Relaxed structures: Fm-3m LiCl(100) on P42/mbc PdSe(001)

10 cells of LiCl(100) on 1 of PdSe(001), with [021] along [100]; the film is strained by +2.5% and +2.5% in the plane and −1.4% along its normal. The learned potential PET-MAD placed the film on the substrate, for up to three pairs of terminations. DFT then relaxed up to 6 Å on each side of the interface, with the rest of the substrate held and the rest of the film rigid, and the same atoms of each slab alone.

The interface (80 Cl, 80 Li, 84 Pd and 84 Se atoms), relaxed in r2SCAN+rVV10:
328
Lattice="11.6486 0 0 0 11.6486 0 0 0 57.6" pbc="T T F"
Pd 10.362 0.346 7.165
Pd 1.305 11.258 7.179
Pd 8.45 2.613 7.53
Pd 3.193 8.982 7.542
Se 2.097 1.542 8.325
Se 1.117 4.652 8.254
Se 7.827 4.783 8.285
Se 3.822 6.82 8.307
Se 10.528 6.954 8.263
Se 9.543 10.087 8.327
Se 4.728 10.583 8.442
Se 6.909 1.041 8.467
Pd 10.295 4.548 8.52
Pd 1.351 7.054 8.536
Pd 4.485 1.405 8.635
Se 4.578 3.84 8.574
Se 7.072 7.784 8.572
Pd 7.15 10.222 8.616
Se 10.492 2.104 8.712
Se 1.147 9.497 8.719
Pd 2.668 4.202 10.121
Pd 8.984 7.452 10.123
Pd 8.55 1.649 10.222
Pd 6.356 4.334 10.204
Pd 5.296 7.303 10.212
Pd 3.091 9.992 10.213
Pd 0.622 1.546 10.291
Pd 11.021 10.093 10.292
Se 4.518 3.783 11.744
Se 7.135 7.867 11.746
Se 10.388 2.063 11.824
Se 1.26 9.584 11.824
Pd 4.521 1.325 11.921
Se 1.119 4.692 11.925
Se 10.53 6.956 11.927
Pd 7.124 10.322 11.93
Se 4.683 10.523 11.943
Se 6.963 1.124 11.954
Pd 10.325 4.515 11.967
Pd 1.322 7.13 11.964
Se 7.883 4.546 12.135
Se 3.765 7.102 12.137
Se 2.105 1.283 12.171
Se 9.54 10.367 12.174
Pd 10.135 0.525 13.705
Pd 7.484 2.697 13.705
Pd 1.66 3.127 13.705
Pd 4.311 5.299 13.705
Pd 7.338 6.35 13.705
Pd 9.989 8.522 13.705
Pd 4.165 8.951 13.705
Pd 1.513 11.123 13.705
Se 2.063 1.281 15.286
Se 7.888 4.544 15.286
Se 3.761 7.105 15.286
Se 9.585 10.368 15.286
Se 6.948 1.124 15.462
Pd 4.51 1.314 15.462
Pd 10.335 4.51 15.462
Se 1.124 4.7 15.462
Se 10.525 6.948 15.462
Pd 1.314 7.138 15.462
Pd 7.138 10.335 15.462
Se 4.7 10.525 15.462
Se 10.368 2.063 15.637
Se 4.544 3.761 15.637
Se 7.105 7.888 15.637
Se 1.281 9.585 15.637
Pd 0.525 1.513 17.218
Pd 8.522 1.66 17.218
Pd 2.697 4.165 17.218
Pd 6.35 4.311 17.218
Pd 5.299 7.338 17.218
Pd 8.951 7.484 17.218
Pd 3.127 9.989 17.218
Pd 11.123 10.135 17.218
Se 10.368 2.063 18.799
Se 4.544 3.761 18.799
Se 7.105 7.888 18.799
Se 1.281 9.585 18.799
Se 6.948 1.124 18.975
Pd 4.51 1.314 18.975
Pd 10.335 4.51 18.975
Se 1.124 4.7 18.975
Se 10.525 6.948 18.975
Pd 1.314 7.138 18.975
Pd 7.138 10.335 18.975
Se 4.7 10.525 18.975
Se 2.063 1.281 19.15
Se 7.888 4.544 19.15
Se 3.761 7.105 19.15
Se 9.585 10.368 19.15
Pd 10.135 0.525 20.731
Pd 7.484 2.697 20.731
Pd 1.66 3.127 20.731
Pd 4.311 5.299 20.731
Pd 7.338 6.35 20.731
Pd 9.989 8.522 20.731
Pd 4.165 8.951 20.731
Pd 1.513 11.123 20.731
Se 2.063 1.281 22.312
Se 7.888 4.544 22.312
Se 3.761 7.105 22.312
Se 9.585 10.368 22.312
Se 6.948 1.124 22.487
Pd 4.51 1.314 22.487
Pd 10.335 4.51 22.487
Se 1.124 4.7 22.487
Se 10.525 6.948 22.487
Pd 1.314 7.138 22.487
Pd 7.138 10.335 22.487
Se 4.7 10.525 22.487
Se 10.368 2.063 22.663
Se 4.544 3.761 22.663
Se 7.105 7.888 22.663
Se 1.281 9.585 22.663
Pd 0.525 1.513 24.244
Pd 8.522 1.66 24.244
Pd 2.697 4.165 24.244
Pd 6.35 4.311 24.244
Pd 5.299 7.338 24.244
Pd 8.951 7.484 24.244
Pd 3.127 9.989 24.244
Pd 11.123 10.135 24.244
Se 10.367 2.057 25.805
Se 4.535 3.738 25.797
Se 7.119 7.891 25.816
Se 1.279 9.627 25.825
Se 6.958 1.107 25.995
Pd 4.52 1.318 25.982
Pd 10.33 4.496 26.032
Se 1.117 4.718 26.04
Pd 1.281 7.171 26.036
Pd 7.16 10.318 25.985
Se 4.726 10.525 25.951
Se 10.495 6.942 26.056
Se 3.728 7.099 26.122
Se 2.083 1.395 26.207
Se 7.886 4.523 26.187
Se 9.594 10.297 26.208
Pd 10.105 0.527 27.698
Pd 4.059 5.223 27.679
Pd 7.588 6.428 27.745
Pd 4.152 8.944 27.665
Pd 1.605 11.193 27.716
Pd 7.464 2.662 27.754
Pd 1.663 3.208 27.88
Pd 9.951 8.473 27.878
Se 7.824 4.504 29.325
Se 3.696 7.106 29.271
Se 2.183 1.321 29.418
Pd 10.274 4.601 29.388
Pd 1.249 7.173 29.352
Se 9.674 10.402 29.394
Se 4.619 10.615 29.374
Pd 4.655 1.46 29.495
Se 10.55 2.143 29.458
Se 1.166 9.608 29.497
Pd 7.219 10.274 29.486
Se 7.147 1.116 29.591
Se 4.3 3.865 29.731
Se 1.018 4.728 29.719
Pd 5.819 5.8 29.796
Se 10.499 7.017 29.788
Se 7.322 7.838 29.877
Pd 5.202 8.783 30.797
Pd 8.994 1.477 31.145
Pd 2.82 10.371 31.058
Li 0.672 4.29 32.54
Li 11.042 7.575 32.676
Cl 10.912 1.807 32.804
Cl 0.85 10.106 32.842
Li 1.742 0.88 32.946
Li 5.231 1.995 32.895
Cl 2.868 3.036 32.931
Cl 6.404 4.205 32.934
Li 4.058 5.237 32.905
Cl 9.91 5.378 32.931
Cl 1.768 6.508 32.898
Li 7.693 6.582 32.899
Cl 8.849 8.912 32.938
Li 6.627 10.1 32.937
Cl 4.196 11.311 32.904
Cl 7.537 0.724 32.989
Cl 5.275 7.563 32.985
Li 10.109 11.013 32.961
Li 8.656 3.361 33.083
Li 2.949 8.532 33.091
Cl 1.753 0.734 35.404
Li 7.617 0.751 35.45
Cl 5.257 1.883 35.423
Li 11.052 1.912 35.406
Cl 8.756 3.048 35.45
Li 2.896 3.07 35.395
Cl 0.577 4.186 35.398
Li 6.387 4.236 35.401
Cl 4.088 5.375 35.426
Li 9.995 5.42 35.396
Li 1.718 6.46 35.382
Cl 7.618 6.555 35.417
Cl 11.144 7.735 35.383
Cl 2.986 8.89 35.437
Li 8.827 8.861 35.392
Li 0.682 10.034 35.413
Cl 6.45 10.04 35.404
Li 4.115 11.224 35.415
Cl 9.98 11.2 35.407
Li 5.323 7.713 35.474
Li 1.784 0.723 37.916
Cl 7.609 0.723 37.916
Li 5.279 1.888 37.916
Cl 11.103 1.888 37.916
Cl 2.949 3.053 37.916
Li 8.774 3.053 37.916
Li 0.62 4.218 37.916
Cl 6.444 4.218 37.916
Li 4.114 5.383 37.916
Cl 9.938 5.383 37.916
Cl 1.784 6.548 37.916
Li 7.609 6.548 37.916
Cl 5.279 7.712 37.916
Li 11.103 7.712 37.916
Li 2.949 8.877 37.916
Cl 8.774 8.877 37.916
Cl 0.62 10.042 37.916
Li 6.444 10.042 37.916
Cl 4.114 11.207 37.916
Li 9.938 11.207 37.916
Cl 1.784 0.723 40.422
Li 7.609 0.723 40.422
Cl 5.279 1.888 40.422
Li 11.103 1.888 40.422
Li 2.949 3.053 40.422
Cl 8.774 3.053 40.422
Cl 0.62 4.218 40.422
Li 6.444 4.218 40.422
Cl 4.114 5.383 40.422
Li 9.938 5.383 40.422
Li 1.784 6.548 40.422
Cl 7.609 6.548 40.422
Li 5.279 7.712 40.422
Cl 11.103 7.712 40.422
Cl 2.949 8.877 40.422
Li 8.774 8.877 40.422
Li 0.62 10.042 40.422
Cl 6.444 10.042 40.422
Li 4.114 11.207 40.422
Cl 9.938 11.207 40.422
Li 1.784 0.723 42.928
Cl 7.609 0.723 42.928
Li 5.279 1.888 42.928
Cl 11.103 1.888 42.928
Cl 2.949 3.053 42.928
Li 8.774 3.053 42.928
Li 0.62 4.218 42.928
Cl 6.444 4.218 42.928
Li 4.114 5.383 42.928
Cl 9.938 5.383 42.928
Cl 1.784 6.548 42.928
Li 7.609 6.548 42.928
Cl 5.279 7.712 42.928
Li 11.103 7.712 42.928
Li 2.949 8.877 42.928
Cl 8.774 8.877 42.928
Cl 0.62 10.042 42.928
Li 6.444 10.042 42.928
Cl 4.114 11.207 42.928
Li 9.938 11.207 42.928
Cl 1.784 0.723 45.434
Li 7.609 0.723 45.434
Cl 5.279 1.888 45.434
Li 11.103 1.888 45.434
Li 2.949 3.053 45.434
Cl 8.774 3.053 45.434
Cl 0.62 4.218 45.434
Li 6.444 4.218 45.434
Cl 4.114 5.383 45.434
Li 9.938 5.383 45.434
Li 1.784 6.548 45.434
Cl 7.609 6.548 45.434
Li 5.279 7.712 45.434
Cl 11.103 7.712 45.434
Cl 2.949 8.877 45.434
Li 8.774 8.877 45.434
Li 0.62 10.042 45.434
Cl 6.444 10.042 45.434
Li 4.114 11.207 45.434
Cl 9.938 11.207 45.434
Cl 7.607 0.72 47.912
Cl 11.102 1.885 47.912
Cl 2.948 3.05 47.912
Cl 6.442 4.215 47.912
Cl 9.937 5.38 47.912
Cl 1.783 6.545 47.912
Cl 5.277 7.71 47.912
Cl 8.772 8.874 47.912
Cl 0.618 10.039 47.912
Cl 4.113 11.204 47.912
Li 1.797 0.73 47.974
Li 5.292 1.895 47.974
Li 8.786 3.059 47.974
Li 0.632 4.224 47.974
Li 4.127 5.389 47.974
Li 7.622 6.554 47.974
Li 11.116 7.719 47.974
Li 2.962 8.884 47.974
Li 6.457 10.049 47.974
Li 9.951 11.213 47.974
Li 7.613 0.725 50.309
Li 11.108 1.89 50.309
Li 2.954 3.055 50.309
Li 6.448 4.22 50.309
Li 9.943 5.384 50.309
Li 1.789 6.549 50.309
Li 5.283 7.714 50.309
Li 8.778 8.879 50.309
Li 0.624 10.044 50.309
Li 4.119 11.209 50.309
Cl 1.787 0.721 50.483
Cl 5.281 1.886 50.483
Cl 8.776 3.05 50.483
Cl 0.622 4.215 50.483
Cl 4.116 5.38 50.483
Cl 7.611 6.545 50.483
Cl 11.105 7.71 50.483
Cl 2.951 8.875 50.483
Cl 6.446 10.04 50.483
Cl 9.941 11.204 50.483

The strained slab of Fm-3m LiCl(100) alone (80 Cl and 80 Li atoms), relaxed in r2SCAN+rVV10:
160
Lattice="11.6486 0 0 0 11.6486 0 0 0 30.72" pbc="T T F"
Cl 7.616 0.751 6.552
Cl 11.11 1.916 6.552
Cl 2.956 3.081 6.552
Cl 6.451 4.246 6.552
Cl 9.945 5.411 6.552
Cl 1.791 6.575 6.552
Cl 5.286 7.74 6.552
Cl 8.781 8.905 6.552
Cl 0.627 10.07 6.552
Cl 4.121 11.235 6.552
Li 1.792 0.752 6.726
Li 5.287 1.917 6.726
Li 8.781 3.082 6.726
Li 0.627 4.247 6.726
Li 4.122 5.412 6.726
Li 7.617 6.577 6.726
Li 11.111 7.741 6.726
Li 2.957 8.906 6.726
Li 6.452 10.071 6.726
Li 9.946 11.236 6.726
Cl 1.792 0.753 9.123
Li 7.617 0.753 9.062
Cl 5.286 1.918 9.123
Li 11.111 1.918 9.062
Li 2.957 3.083 9.062
Cl 8.781 3.083 9.123
Cl 0.627 4.247 9.123
Li 6.452 4.248 9.062
Cl 4.122 5.412 9.123
Li 9.946 5.413 9.062
Li 1.792 6.578 9.062
Cl 7.616 6.577 9.123
Li 5.287 7.742 9.062
Cl 11.111 7.742 9.123
Cl 2.957 8.907 9.123
Li 8.781 8.907 9.062
Li 0.627 10.072 9.062
Cl 6.451 10.072 9.123
Li 4.122 11.237 9.062
Cl 9.946 11.237 9.123
Li 1.792 0.755 11.601
Cl 7.616 0.755 11.601
Li 5.286 1.92 11.601
Cl 11.111 1.92 11.601
Cl 2.957 3.084 11.601
Li 8.781 3.084 11.601
Li 0.627 4.249 11.601
Cl 6.451 4.249 11.601
Li 4.121 5.414 11.601
Cl 9.946 5.414 11.601
Cl 1.792 6.579 11.601
Li 7.616 6.579 11.601
Cl 5.286 7.744 11.601
Li 11.111 7.744 11.601
Li 2.957 8.909 11.601
Cl 8.781 8.909 11.601
Cl 0.627 10.074 11.601
Li 6.451 10.074 11.601
Cl 4.121 11.238 11.601
Li 9.946 11.238 11.601
Cl 1.792 0.755 14.107
Li 7.616 0.755 14.107
Cl 5.286 1.92 14.107
Li 11.111 1.92 14.107
Li 2.957 3.084 14.107
Cl 8.781 3.084 14.107
Cl 0.627 4.249 14.107
Li 6.451 4.249 14.107
Cl 4.121 5.414 14.107
Li 9.946 5.414 14.107
Li 1.792 6.579 14.107
Cl 7.616 6.579 14.107
Li 5.286 7.744 14.107
Cl 11.111 7.744 14.107
Cl 2.957 8.909 14.107
Li 8.781 8.909 14.107
Li 0.627 10.074 14.107
Cl 6.451 10.074 14.107
Li 4.121 11.238 14.107
Cl 9.946 11.238 14.107
Li 1.792 0.755 16.612
Cl 7.616 0.755 16.612
Li 5.286 1.92 16.612
Cl 11.111 1.92 16.612
Cl 2.957 3.084 16.612
Li 8.781 3.084 16.612
Li 0.627 4.249 16.612
Cl 6.451 4.249 16.612
Li 4.121 5.414 16.612
Cl 9.946 5.414 16.612
Cl 1.792 6.579 16.612
Li 7.616 6.579 16.612
Cl 5.286 7.744 16.612
Li 11.111 7.744 16.612
Li 2.957 8.909 16.612
Cl 8.781 8.909 16.612
Cl 0.627 10.074 16.612
Li 6.451 10.074 16.612
Cl 4.121 11.238 16.612
Li 9.946 11.238 16.612
Cl 1.792 0.755 19.118
Li 7.616 0.755 19.118
Cl 5.286 1.92 19.118
Li 11.111 1.92 19.118
Li 2.957 3.084 19.118
Cl 8.781 3.084 19.118
Cl 0.627 4.249 19.118
Li 6.451 4.249 19.118
Cl 4.121 5.414 19.118
Li 9.946 5.414 19.118
Li 1.792 6.579 19.118
Cl 7.616 6.579 19.118
Li 5.286 7.744 19.118
Cl 11.111 7.744 19.118
Cl 2.957 8.909 19.118
Li 8.781 8.909 19.118
Li 0.627 10.074 19.118
Cl 6.451 10.074 19.118
Li 4.121 11.238 19.118
Cl 9.946 11.238 19.118
Cl 7.614 0.752 21.596
Cl 11.109 1.917 21.596
Cl 2.955 3.082 21.596
Cl 6.45 4.247 21.596
Cl 9.944 5.411 21.596
Cl 1.79 6.576 21.596
Cl 5.285 7.741 21.596
Cl 8.779 8.906 21.596
Cl 0.625 10.071 21.596
Cl 4.12 11.236 21.596
Li 1.805 0.761 21.658
Li 5.299 1.926 21.658
Li 8.794 3.091 21.658
Li 0.64 4.256 21.658
Li 4.134 5.421 21.658
Li 7.629 6.586 21.658
Li 11.123 7.75 21.658
Li 2.969 8.915 21.658
Li 6.464 10.08 21.658
Li 9.959 11.245 21.658
Li 7.62 0.756 23.993
Li 11.115 1.921 23.993
Li 2.961 3.086 23.993
Li 6.455 4.251 23.993
Li 9.95 5.416 23.993
Li 1.796 6.581 23.993
Li 5.291 7.746 23.993
Li 8.785 8.91 23.993
Li 0.631 10.075 23.993
Li 4.126 11.24 23.993
Cl 1.794 0.752 24.168
Cl 5.288 1.917 24.168
Cl 8.783 3.082 24.168
Cl 0.629 4.247 24.168
Cl 4.123 5.412 24.168
Cl 7.618 6.577 24.168
Cl 11.113 7.741 24.168
Cl 2.959 8.906 24.168
Cl 6.453 10.071 24.168
Cl 9.948 11.236 24.168
